Relaxed surfaces of Ti2N2NbCd2 (R3m)

Miller indices refer to the conventional cell with roughly a = 3.0 Å, c = 36.6 Å. A slab's termination, or an adsorbate's site, needn't be the most stable one. Unless it was free, the lattice is the bulk crystal's, which may come from another functional.

A (0001) slab (2 Cd, 2 N, 1 Nb and 2 Ti atoms), relaxed in r2SCAN with the first 4 atoms held:
7
Lattice="3.0174 0 0 -1.5087 2.6131 0 0 0 24.572" pbc="T T F"
Cd 0 0 6.124
Ti 0 1.742 8.545
N 1.509 0.871 9.675
Ti 0 0 10.897
N 0 1.742 12.119
Nb 1.509 0.871 13.421
Cd 0 0 15.92

A (0001) slab with H added as an adsorbate (8 Cd, 1 H, 8 N, 4 Nb and 8 Ti atoms), relaxed in r2SCAN with the first 12 atoms held:
29
Lattice="6.0347 0 0 -3.0174 5.2262 0 0 0 24.572" pbc="T T F"
Cd 0 0 6.149
Cd 3.017 0 6.149
Cd -1.509 2.613 6.149
Cd 1.509 2.613 6.149
Nb 1.509 0.871 8.65
Nb 4.526 0.871 8.65
Nb 0 3.484 8.65
Nb 3.017 3.484 8.65
N 0 1.742 9.952
N 3.017 1.742 9.952
N -1.509 4.355 9.952
N 1.509 4.355 9.952
Ti 3.023 0.003 11.17
Ti 6.031 0.003 11.17
Ti 1.51 2.614 11.182
Ti 4.527 2.609 11.17
N 1.511 0.877 12.395
N 4.528 0.872 12.409
N 0.006 3.483 12.395
N 3.015 3.483 12.395
Ti -0.003 1.74 13.537
Ti 3.025 1.741 13.537
Ti -1.506 4.357 13.482
Ti 1.511 4.362 13.537
Cd 1.514 2.616 15.89
Cd 3.046 0.017 15.95
Cd 6.02 0.016 15.951
Cd 4.532 2.592 15.951
H -1.505 4.358 17.017

A (0001) slab with H added as an adsorbate (8 Cd, 1 H, 8 N, 4 Nb and 8 Ti atoms), relaxed in r2SCAN with the first 16 atoms held:
29
Lattice="6.0347 0 0 -3.0174 5.2262 0 0 0 24.572" pbc="T T F"
Cd 0 0 6.124
Cd 3.017 0 6.124
Cd -1.509 2.613 6.124
Cd 1.509 2.613 6.124
Ti 0 1.742 8.545
Ti 3.017 1.742 8.545
Ti -1.509 4.355 8.545
Ti 1.509 4.355 8.545
N 1.509 0.871 9.675
N 4.526 0.871 9.675
N 0 3.484 9.675
N 3.017 3.484 9.675
Ti 0 0 10.897
Ti 3.017 0 10.897
Ti -1.509 2.613 10.897
Ti 1.509 2.613 10.897
N 0.001 1.743 12.124
N 3.018 1.735 12.122
N -1.502 4.359 12.123
N 1.503 4.359 12.122
Nb 4.53 0.874 13.45
Nb 3.019 3.485 13.385
Nb 1.507 0.874 13.45
Nb 0.002 3.481 13.45
Cd 0.006 0.039 15.941
Cd 3.023 0.003 15.904
Cd -1.472 2.599 15.941
Cd 1.489 2.602 15.941
H 3.023 3.487 16.982

A (0001) slab with H added as an adsorbate (8 Cd, 1 H, 8 N, 4 Nb and 8 Ti atoms), relaxed in r2SCAN with the first 12 atoms held:
29
Lattice="6.0347 0 0 -3.0174 5.2262 0 0 0 24.572" pbc="T T F"
Cd 0 0 6.149
Cd 3.017 0 6.149
Cd -1.509 2.613 6.149
Cd 1.509 2.613 6.149
Nb 1.509 0.871 8.65
Nb 4.526 0.871 8.65
Nb 0 3.484 8.65
Nb 3.017 3.484 8.65
N 0 1.742 9.952
N 3.017 1.742 9.952
N -1.509 4.355 9.952
N 1.509 4.355 9.952
Ti 0 0 11.161
Ti -1.506 2.615 11.173
Ti 1.506 2.615 11.173
Ti 0 5.223 11.173
N 1.508 0.871 12.399
N 4.526 0.871 12.399
N 0 3.484 12.392
N 3.017 3.484 12.399
Ti 0 1.735 13.518
Ti 3.017 1.742 13.545
Ti -1.515 4.359 13.518
Ti 1.515 4.359 13.518
Cd 3.017 0.007 15.893
Cd 1.515 2.61 15.893
Cd 4.52 2.61 15.893
Cd 0 0 15.99
H 0 0 17.718
